Relaxed structures from a DFT study of Si(OEt)4 adsorbed on β-Si3N4(0001) with 6.0 F and 6.0 NH per nm²

They can include metastable forms and reference structures, such as a clean host or a free molecule. Learned potentials proposed many of the starting structures, and made any amorphous part.

A slab (C8F9H47N60O4Si46), relaxed in r2SCAN+rVV10 with the first 60 atoms held:
174
Lattice="13.1581 0 0 -6.5791 11.3953 0 0 0 32" pbc="T T F"
H 10.907 0.976 5
H 6.859 1.361 5
H 1.971 1.461 5
H 4.328 4.775 5
H 0.28 5.159 5
H 8.55 5.26 5
H -2.251 8.573 5
H 6.859 8.957 5
H 1.971 9.058 5
H 4.546 1.866 5.36
H -0.657 2.727 5.36
H 9.268 3.005 5.359
H -2.033 5.664 5.36
H 5.922 6.525 5.36
H 2.689 6.803 5.359
H 4.546 9.463 5.36
H -0.657 10.323 5.36
H -3.89 10.602 5.359
N 8.772 0 6.197
Si 10.487 0.212 6.197
Si 7.731 1.379 6.197
Si 1.52 2.207 6.197
N -0.203 2.392 6.197
N 4.609 2.426 6.197
N 8.752 2.779 6.197
N 2.193 3.798 6.197
Si 3.908 4.011 6.197
Si 1.152 5.177 6.197
Si 8.099 6.006 6.197
N -1.97 6.225 6.197
N 6.376 6.191 6.197
N 2.173 6.577 6.197
N -4.386 7.597 6.197
Si -2.672 7.809 6.197
Si 7.731 8.975 6.197
Si 1.52 9.804 6.197
N -0.203 9.989 6.197
N 4.609 10.023 6.197
N -4.406 10.375 6.197
N 4.386 0 7.649
N 10.985 1.02 7.649
N 1.97 1.372 7.649
N 6.782 1.406 7.649
Si 5.059 1.591 7.649
Si -1.152 2.42 7.649
Si 9.251 3.586 7.649
N -2.193 3.799 7.649
N 4.406 4.818 7.649
N 0.203 5.205 7.649
N 8.549 5.171 7.649
Si -1.52 5.389 7.649
Si 5.427 6.218 7.649
Si 2.672 7.384 7.649
N 4.386 7.597 7.649
N -2.173 8.617 7.649
N 1.97 8.969 7.649
N 6.782 9.003 7.649
Si 5.059 9.188 7.649
Si -1.152 10.017 7.649
Si -3.908 11.183 7.649
N 8.77 0.001 9.104
Si 10.487 0.201 9.091
Si 7.736 1.386 9.093
Si 1.511 2.209 9.094
N -0.217 2.388 9.102
N 4.623 2.413 9.107
N 8.753 2.794 9.102
N 2.194 3.797 9.105
Si 3.911 3.997 9.092
Si 1.161 5.183 9.091
Si 8.088 6.012 9.091
N -1.958 6.216 9.102
N 6.36 6.185 9.104
N 2.178 6.592 9.104
N -4.385 7.598 9.104
Si -2.668 7.802 9.092
Si 7.741 8.985 9.091
Si 1.506 9.808 9.091
N -0.221 9.984 9.108
N 4.621 10.012 9.104
N -4.402 10.393 9.109
N 10.951 1.027 10.534
N 1.989 1.398 10.541
N 6.793 1.377 10.539
N 4.373 4.822 10.537
N 0.214 5.173 10.535
N 8.571 5.197 10.535
N -2.206 8.624 10.538
N 1.995 8.996 10.533
N 6.794 8.967 10.534
Si 5.074 1.589 10.583
Si -1.166 2.409 10.563
Si 9.245 3.605 10.563
Si -1.502 5.386 10.563
Si 5.415 6.201 10.57
Si 2.664 7.402 10.569
Si 5.079 9.184 10.568
Si -1.159 10.004 10.584
Si -3.916 11.198 10.584
N 4.386 -0.001 10.679
N -2.195 3.8 10.658
N 4.386 7.596 10.676
N -0.153 2.371 11.937
N 8.702 2.745 11.939
N 6.437 6.148 11.945
N -1.974 6.287 11.939
N 2.104 6.546 11.944
N 4.619 10.098 11.944
Si 10.469 0.229 11.978
Si 7.737 1.355 11.977
Si 1.532 2.221 11.983
N 4.601 2.49 11.961
Si 3.882 4.02 11.979
Si 1.146 5.151 11.98
Si 8.123 6.016 11.979
Si -2.692 7.819 11.977
Si 7.73 8.952 11.976
Si 1.545 9.818 11.975
N -0.14 9.951 11.96
N -4.47 10.343 11.962
N 8.778 0 12.132
N 2.189 3.801 12.137
N -4.387 7.596 12.136
H 4.533 1.95 12.825
H -0.621 2.596 12.806
H 9.15 3.024 12.802
H -1.945 5.764 12.805
H 5.973 6.417 12.803
H 2.563 6.817 12.805
H 4.617 9.563 12.803
H -0.58 10.222 12.841
H -4.053 10.636 12.846
F 4.338 4.888 13.242
F 6.755 8.901 13.243
F 2.082 8.995 13.237
F 10.928 1.065 13.258
F 1.983 1.403 13.262
F 6.805 1.357 13.262
F 0.191 5.139 13.26
F 8.616 5.2 13.261
F -2.218 8.628 13.259
H 5.741 3.057 14.599
H -0.007 8.097 14.58
H -4.193 8.847 14.74
O 4.399 1.544 14.922
O -0.83 10.618 14.928
O -3.514 10.771 14.95
H 1.149 10.234 15.218
H 7.066 10.408 15.285
C 5.224 2.599 15.443
Si 4.456 0.021 15.493
H 3.585 3.983 15.489
C -4.116 9.604 15.523
C 0.005 8.449 15.612
C 0.196 9.948 15.669
H 5.989 2.187 16.112
H 0.821 7.949 16.138
H -0.938 8.162 16.084
C -5.483 9.953 16.067
C 4.365 3.618 16.157
H -3.473 9.192 16.31
H 7.168 9.051 16.418
H 4.976 4.469 16.467
H 0.187 10.303 16.703
H -5.409 10.655 16.898
H 3.893 3.191 17.042
O -1.993 11.345 17.117
H 2.778 0.898 17.518
C 3.665 0.524 18.043
H 4.153 1.382 18.516
H -3.805 10.045 18.63
C -3.297 10.896 19.086
H -2.408 10.529 19.601
H -3.967 11.34 19.825

A slab (C8F9H47N60O4Si46), relaxed in r2SCAN+rVV10 with the first 60 atoms held:
174
Lattice="13.1581 0 0 -6.5791 11.3953 0 0 0 32" pbc="T T F"
H 10.907 0.976 5
H 6.859 1.361 5
H 1.971 1.461 5
H 4.328 4.775 5
H 0.28 5.159 5
H 8.55 5.26 5
H -2.251 8.573 5
H 6.859 8.957 5
H 1.971 9.058 5
H 4.546 1.866 5.36
H -0.657 2.727 5.36
H 9.268 3.005 5.359
H -2.033 5.664 5.36
H 5.922 6.525 5.36
H 2.689 6.803 5.359
H 4.546 9.463 5.36
H -0.657 10.323 5.36
H -3.89 10.602 5.359
N 8.772 0 6.197
Si 10.487 0.212 6.197
Si 7.731 1.379 6.197
Si 1.52 2.207 6.197
N -0.203 2.392 6.197
N 4.609 2.426 6.197
N 8.752 2.779 6.197
N 2.193 3.798 6.197
Si 3.908 4.011 6.197
Si 1.152 5.177 6.197
Si 8.099 6.006 6.197
N -1.97 6.225 6.197
N 6.376 6.191 6.197
N 2.173 6.577 6.197
N -4.386 7.597 6.197
Si -2.672 7.809 6.197
Si 7.731 8.975 6.197
Si 1.52 9.804 6.197
N -0.203 9.989 6.197
N 4.609 10.023 6.197
N -4.406 10.375 6.197
N 4.386 0 7.649
N 10.985 1.02 7.649
N 1.97 1.372 7.649
N 6.782 1.406 7.649
Si 5.059 1.591 7.649
Si -1.152 2.42 7.649
Si 9.251 3.586 7.649
N -2.193 3.799 7.649
N 4.406 4.818 7.649
N 0.203 5.205 7.649
N 8.549 5.171 7.649
Si -1.52 5.389 7.649
Si 5.427 6.218 7.649
Si 2.672 7.384 7.649
N 4.386 7.597 7.649
N -2.173 8.617 7.649
N 1.97 8.969 7.649
N 6.782 9.003 7.649
Si 5.059 9.188 7.649
Si -1.152 10.017 7.649
Si -3.908 11.183 7.649
N 8.772 0 9.103
Si 10.489 0.202 9.092
Si 7.738 1.384 9.091
Si 1.511 2.211 9.093
N -0.218 2.386 9.104
N 4.622 2.416 9.11
N 8.755 2.793 9.104
N 2.192 3.798 9.1
Si 3.909 4 9.09
Si 1.16 5.183 9.091
Si 8.089 6.01 9.092
N -1.96 6.214 9.103
N 6.361 6.186 9.104
N 2.175 6.593 9.103
N -4.385 7.597 9.105
Si -2.669 7.8 9.091
Si 7.74 8.983 9.093
Si 1.509 9.807 9.092
N -0.218 9.984 9.103
N 4.622 10.012 9.105
N -4.401 10.392 9.106
N 10.951 1.026 10.537
N 1.999 1.4 10.538
N 6.795 1.369 10.535
N 4.36 4.837 10.525
N 0.21 5.168 10.532
N 8.573 5.195 10.536
N -2.207 8.628 10.535
N 1.995 8.993 10.535
N 6.795 8.967 10.537
Si 5.078 1.599 10.587
Si -1.162 2.405 10.571
Si 9.241 3.599 10.572
Si -1.506 5.384 10.567
Si 5.415 6.204 10.569
Si 2.664 7.398 10.57
Si 5.079 9.185 10.571
Si -1.161 10.008 10.571
Si -3.91 11.201 10.574
N 4.389 0.006 10.681
N 10.962 3.795 10.674
N 4.386 7.597 10.677
N -0.142 2.35 11.945
N 8.682 2.741 11.949
N 6.439 6.144 11.946
N -1.971 6.296 11.94
N 2.097 6.545 11.943
N -0.137 9.952 11.944
N 4.623 10.095 11.949
N -4.469 10.344 11.949
Si 10.473 0.226 11.981
Si 7.735 1.337 11.972
Si 1.546 2.216 11.984
N 4.635 2.528 11.959
Si 3.878 4.041 11.973
Si 1.142 5.148 11.976
Si 8.127 6.018 11.979
Si -2.693 7.825 11.975
Si 7.729 8.951 11.982
Si 1.549 9.81 11.981
N 2.188 3.798 12.123
N -4.386 7.598 12.132
N 2.204 11.388 12.129
H -0.609 2.58 12.814
H 9.145 3.006 12.81
H -1.942 5.775 12.808
H 5.975 6.407 12.808
H 2.557 6.808 12.806
H 4.646 9.57 12.814
H -0.591 10.257 12.797
H -4.034 10.636 12.816
H 4.751 2.087 12.869
F 6.771 1.276 13.238
F 4.296 4.949 13.214
F 0.18 5.124 13.248
F 10.925 1.072 13.255
F 2.036 1.403 13.263
F 8.631 5.202 13.256
F -2.229 8.654 13.254
F 6.773 8.921 13.258
F 2.047 8.993 13.257
H 6.438 3.819 13.918
H 4.428 0.138 14.123
H 2.325 3.616 14.933
H -0.647 9.654 14.909
O 5.143 2.738 15.05
C 6.287 3.602 14.976
H -3.015 10.318 15.079
C -2.242 11.089 15.126
H 7.165 3.056 15.337
H 5.199 5.403 15.442
H -0.123 11.228 15.543
H 6.962 5.536 15.61
C -0.922 10.485 15.561
H 0.777 4.037 15.675
C 6.1 4.881 15.764
C 1.852 3.961 15.853
O 3.864 0.68 16.034
H 2.234 4.958 16.085
Si 4.616 2.064 16.437
H -1.006 10.098 16.577
H 1.755 2.004 16.754
H 6.017 4.676 16.833
C 2.132 3.004 16.99
O 3.53 2.927 17.277
O 5.925 1.915 17.388
H 1.647 3.342 17.909
C 5.896 1.794 18.81
H -0.37 11.057 18.845
H 4.506 0.145 18.898
C 5.51 0.397 19.247
H 6.901 2.042 19.159
H 5.201 2.531 19.222
H 5.523 0.326 20.336

A slab (C8F9H47N60O4Si46), relaxed in r2SCAN+rVV10 with the first 60 atoms held:
174
Lattice="13.1581 0 0 -6.5791 11.3953 0 0 0 32" pbc="T T F"
H 10.907 0.976 5
H 6.859 1.361 5
H 1.971 1.461 5
H 4.328 4.775 5
H 0.28 5.159 5
H 8.55 5.26 5
H -2.251 8.573 5
H 6.859 8.957 5
H 1.971 9.058 5
H 4.546 1.866 5.36
H -0.657 2.727 5.36
H 9.268 3.005 5.359
H -2.033 5.664 5.36
H 5.922 6.525 5.36
H 2.689 6.803 5.359
H 4.546 9.463 5.36
H -0.657 10.323 5.36
H -3.89 10.602 5.359
N 8.772 0 6.197
Si 10.487 0.212 6.197
Si 7.731 1.379 6.197
Si 1.52 2.207 6.197
N -0.203 2.392 6.197
N 4.609 2.426 6.197
N 8.752 2.779 6.197
N 2.193 3.798 6.197
Si 3.908 4.011 6.197
Si 1.152 5.177 6.197
Si 8.099 6.006 6.197
N -1.97 6.225 6.197
N 6.376 6.191 6.197
N 2.173 6.577 6.197
N -4.386 7.597 6.197
Si -2.672 7.809 6.197
Si 7.731 8.975 6.197
Si 1.52 9.804 6.197
N -0.203 9.989 6.197
N 4.609 10.023 6.197
N -4.406 10.375 6.197
N 4.386 0 7.649
N 10.985 1.02 7.649
N 1.97 1.372 7.649
N 6.782 1.406 7.649
Si 5.059 1.591 7.649
Si -1.152 2.42 7.649
Si 9.251 3.586 7.649
N -2.193 3.799 7.649
N 4.406 4.818 7.649
N 0.203 5.205 7.649
N 8.549 5.171 7.649
Si -1.52 5.389 7.649
Si 5.427 6.218 7.649
Si 2.672 7.384 7.649
N 4.386 7.597 7.649
N -2.173 8.617 7.649
N 1.97 8.969 7.649
N 6.782 9.003 7.649
Si 5.059 9.188 7.649
Si -1.152 10.017 7.649
Si -3.908 11.183 7.649
N 8.771 -0.001 9.104
Si 10.487 0.201 9.091
Si 7.737 1.385 9.092
Si 1.511 2.21 9.091
N -0.217 2.387 9.102
N 4.622 2.414 9.108
N 8.755 2.793 9.102
N 2.193 3.798 9.104
Si 3.911 3.997 9.093
Si 1.161 5.184 9.092
Si 8.088 6.011 9.092
N -1.957 6.215 9.103
N 6.359 6.186 9.105
N 2.176 6.593 9.105
N -4.385 7.598 9.105
Si -2.668 7.801 9.093
Si 7.74 8.983 9.093
Si 1.506 9.807 9.092
N -0.221 9.983 9.107
N 4.621 10.012 9.104
N -4.402 10.391 9.104
N 10.951 1.028 10.534
N 1.992 1.395 10.534
N 6.794 1.377 10.537
N 4.37 4.823 10.537
N 0.216 5.171 10.537
N 8.57 5.196 10.535
N -2.203 8.621 10.539
N 1.986 8.995 10.538
N 6.795 8.972 10.538
Si 5.076 1.59 10.583
Si -1.165 2.408 10.563
Si 9.246 3.605 10.564
Si -1.501 5.386 10.566
Si 5.413 6.203 10.571
Si 2.662 7.403 10.572
Si 5.078 9.186 10.571
Si -1.159 10.004 10.582
Si -3.91 11.197 10.572
N 4.388 -0.001 10.671
N -2.193 3.8 10.661
N 4.384 7.598 10.676
N -0.147 2.365 11.936
N 8.701 2.747 11.94
N 6.434 6.148 11.946
N -1.972 6.288 11.941
N 2.107 6.542 11.947
N 4.616 10.098 11.945
N -4.459 10.336 11.948
Si 10.468 0.23 11.979
Si 7.736 1.358 11.975
Si 1.538 2.217 11.974
N 4.611 2.49 11.964
Si 3.89 4.017 11.981
Si 1.15 5.147 11.981
Si 8.12 6.013 11.98
Si -2.697 7.816 11.976
Si 7.731 8.949 11.983
Si 1.54 9.822 11.98
N -0.146 9.966 11.964
N 8.776 0.004 12.132
N 2.194 3.794 12.137
N 8.768 7.592 12.131
H 4.645 1.98 12.849
H -0.614 2.594 12.805
H 9.143 3.029 12.806
H -1.953 5.761 12.806
H 5.969 6.4 12.809
H 2.567 6.812 12.807
H 4.623 9.569 12.808
H -0.595 10.298 12.819
H -3.987 10.601 12.806
F 4.338 4.882 13.249
F 2.079 9.002 13.243
F 10.931 1.071 13.255
F 1.993 1.385 13.251
F 6.793 1.356 13.252
F 0.195 5.128 13.26
F 8.616 5.196 13.258
F -2.241 8.633 13.261
F 6.77 8.922 13.257
H -0.049 8.842 14.485
H 3.146 3.026 14.666
O -1.046 10.555 14.93
O 4.494 1.528 14.96
H -3.607 9.853 15.026
H 8.422 0.299 15.062
H -4.511 11.373 15.175
C -0.289 9.416 15.379
H 7.08 2.361 15.5
C 3.662 2.565 15.508
H 9.464 1.615 15.608
H 5.224 4.04 15.634
H -5.235 9.856 15.717
C -4.3 10.417 15.655
H 0.65 9.762 15.822
Si 5.122 0.377 15.941
C 8.654 0.946 15.909
H -1.996 8.218 15.924
H 2.898 2.114 16.151
C 7.441 1.746 16.331
C 4.458 3.6 16.272
C -1.048 8.544 16.356
H 3.792 4.4 16.605
H -0.453 7.656 16.581
H 9.011 0.327 16.734
O 6.397 0.895 16.802
C -3.729 10.612 17.046
O -2.513 11.349 17.094
H 7.695 2.417 17.156
H 4.935 3.164 17.151
H -1.246 9.067 17.293
H -3.549 9.64 17.517
H -4.445 11.149 17.674

A slab (C8F9H47N60O4Si46), relaxed in r2SCAN+rVV10 with the first 60 atoms held:
174
Lattice="13.1581 0 0 -6.5791 11.3953 0 0 0 32" pbc="T T F"
H 10.907 0.976 5
H 6.859 1.361 5
H 1.971 1.461 5
H 4.328 4.775 5
H 0.28 5.159 5
H 8.55 5.26 5
H -2.251 8.573 5
H 6.859 8.957 5
H 1.971 9.058 5
H 4.546 1.866 5.36
H -0.657 2.727 5.36
H 9.268 3.005 5.359
H -2.033 5.664 5.36
H 5.922 6.525 5.36
H 2.689 6.803 5.359
H 4.546 9.463 5.36
H -0.657 10.323 5.36
H -3.89 10.602 5.359
N 8.772 0 6.197
Si 10.487 0.212 6.197
Si 7.731 1.379 6.197
Si 1.52 2.207 6.197
N -0.203 2.392 6.197
N 4.609 2.426 6.197
N 8.752 2.779 6.197
N 2.193 3.798 6.197
Si 3.908 4.011 6.197
Si 1.152 5.177 6.197
Si 8.099 6.006 6.197
N -1.97 6.225 6.197
N 6.376 6.191 6.197
N 2.173 6.577 6.197
N -4.386 7.597 6.197
Si -2.672 7.809 6.197
Si 7.731 8.975 6.197
Si 1.52 9.804 6.197
N -0.203 9.989 6.197
N 4.609 10.023 6.197
N -4.406 10.375 6.197
N 4.386 0 7.649
N 10.985 1.02 7.649
N 1.97 1.372 7.649
N 6.782 1.406 7.649
Si 5.059 1.591 7.649
Si -1.152 2.42 7.649
Si 9.251 3.586 7.649
N -2.193 3.799 7.649
N 4.406 4.818 7.649
N 0.203 5.205 7.649
N 8.549 5.171 7.649
Si -1.52 5.389 7.649
Si 5.427 6.218 7.649
Si 2.672 7.384 7.649
N 4.386 7.597 7.649
N -2.173 8.617 7.649
N 1.97 8.969 7.649
N 6.782 9.003 7.649
Si 5.059 9.188 7.649
Si -1.152 10.017 7.649
Si -3.908 11.183 7.649
N 8.771 0 9.104
Si 10.488 0.202 9.092
Si 7.737 1.385 9.094
Si 1.511 2.211 9.091
N -0.218 2.388 9.102
N 4.623 2.415 9.11
N 8.754 2.793 9.102
N 2.193 3.798 9.102
Si 3.911 3.999 9.092
Si 1.161 5.184 9.091
Si 8.088 6.011 9.09
N -1.958 6.216 9.103
N 6.36 6.185 9.105
N 2.176 6.593 9.104
N -4.385 7.598 9.104
Si -2.669 7.801 9.092
Si 7.739 8.982 9.092
Si 1.51 9.807 9.092
N -0.219 9.984 9.104
N 4.622 10.012 9.105
N -4.402 10.391 9.106
N 10.952 1.028 10.535
N 1.994 1.399 10.535
N 6.795 1.373 10.54
N 4.366 4.831 10.533
N 0.213 5.171 10.534
N 8.575 5.197 10.531
N -2.208 8.628 10.537
N 1.997 8.994 10.536
N 6.793 8.961 10.536
Si 5.077 1.597 10.588
Si -1.164 2.408 10.566
Si 9.245 3.602 10.566
Si -1.502 5.388 10.566
Si 5.417 6.202 10.572
Si 2.665 7.398 10.571
Si 5.077 9.184 10.571
Si -1.161 10.008 10.572
Si -3.913 11.2 10.572
N 4.387 0.003 10.678
N -2.194 3.8 10.666
N 4.387 7.595 10.679
N -0.147 2.361 11.94
N 8.696 2.744 11.942
N 6.443 6.141 11.948
N -1.967 6.297 11.941
N 2.102 6.543 11.945
N -0.137 9.953 11.945
N 4.62 10.097 11.947
N -4.476 10.34 11.944
Si 10.471 0.229 11.98
Si 7.737 1.35 11.98
Si 1.538 2.219 11.976
N 4.622 2.511 11.962
Si 3.881 4.029 11.978
Si 1.145 5.148 11.979
Si 8.132 6.015 11.975
Si -2.691 7.826 11.979
Si 7.726 8.946 11.981
Si 1.55 9.814 11.98
N 2.189 3.797 12.128
N -4.384 7.596 12.137
N 2.201 11.393 12.13
H -0.612 2.596 12.808
H 9.15 3.018 12.804
H -1.939 5.773 12.807
H 5.983 6.399 12.812
H 2.558 6.814 12.808
H 4.64 9.572 12.812
H -0.594 10.226 12.807
H -4.072 10.649 12.821
H 4.663 2.042 12.868
F 2.004 1.386 13.248
F 4.312 4.908 13.238
F 8.653 5.189 13.239
F 10.929 1.071 13.255
F 6.798 1.333 13.262
F 0.185 5.125 13.253
F -2.223 8.655 13.26
F 6.772 8.92 13.259
F 2.051 8.996 13.254
H -2.278 11.341 13.65
H 6.357 4.005 14.337
C 4.412 0.133 14.725
O 4.454 1.555 14.867
H -1.205 11.108 15.038
H 2.388 3.758 15.057
H 7.377 6.158 15.137
H 5.6 6.259 15.137
H -4.26 11.328 15.214
H -3.326 9.816 15.295
C 6.367 4.27 15.399
C -3.303 10.889 15.496
C 6.464 5.766 15.588
H 1.197 2.593 15.653
C 1.695 3.539 15.872
H 7.224 3.765 15.862
H 0.945 4.332 15.898
O 5.159 3.825 16.015
Si 4.7 2.299 16.3
H -3.169 11.031 16.57
H 6.471 6.016 16.65
O 5.788 1.375 17.078
O 3.375 2.4 17.232
C 2.425 3.467 17.196
H 2.941 4.412 17.398
H 1.727 3.279 18.014
H 7.934 2.543 18.197
C 6.083 1.475 18.472
H 6.533 3.586 18.496
H 6.554 0.531 18.755
C 7.006 2.639 18.764
H 5.15 1.57 19.036
H 7.254 2.669 19.827

The free adsorbate (C8H20O4Si), relaxed in r2SCAN+rVV10:
33
C8H20O4Si
Si -0.031 0.307 -0.503
C 0.614 4.184 -0.825
C 1.016 2.754 -0.553
O -0.124 1.913 -0.719
H -0.169 4.499 -0.134
H 0.234 4.284 -1.842
H 1.471 4.849 -0.706
H 1.406 2.653 0.468
H 1.806 2.437 -1.243
C -0.098 -0.354 3.395
C -0.561 0.31 2.121
O 0.292 -0.094 1.049
H -0.732 -0.057 4.232
H -0.14 -1.44 3.297
H 0.931 -0.071 3.621
H -1.596 0.031 1.893
H -0.53 1.402 2.219
C -3.281 -1.763 -1.333
C -1.826 -1.606 -0.961
O -1.494 -0.219 -0.968
H -3.916 -1.24 -0.618
H -3.465 -1.347 -2.324
H -3.559 -2.818 -1.341
H -1.635 -2.03 0.034
H -1.184 -2.137 -1.674
C 1.923 -2.56 -0.721
C 2.278 -1.099 -0.891
O 1.166 -0.35 -1.378
H 1.565 -2.978 -1.662
H 2.798 -3.128 -0.4
H 1.144 -2.676 0.035
H 2.623 -0.679 0.059
H 3.077 -0.98 -1.626
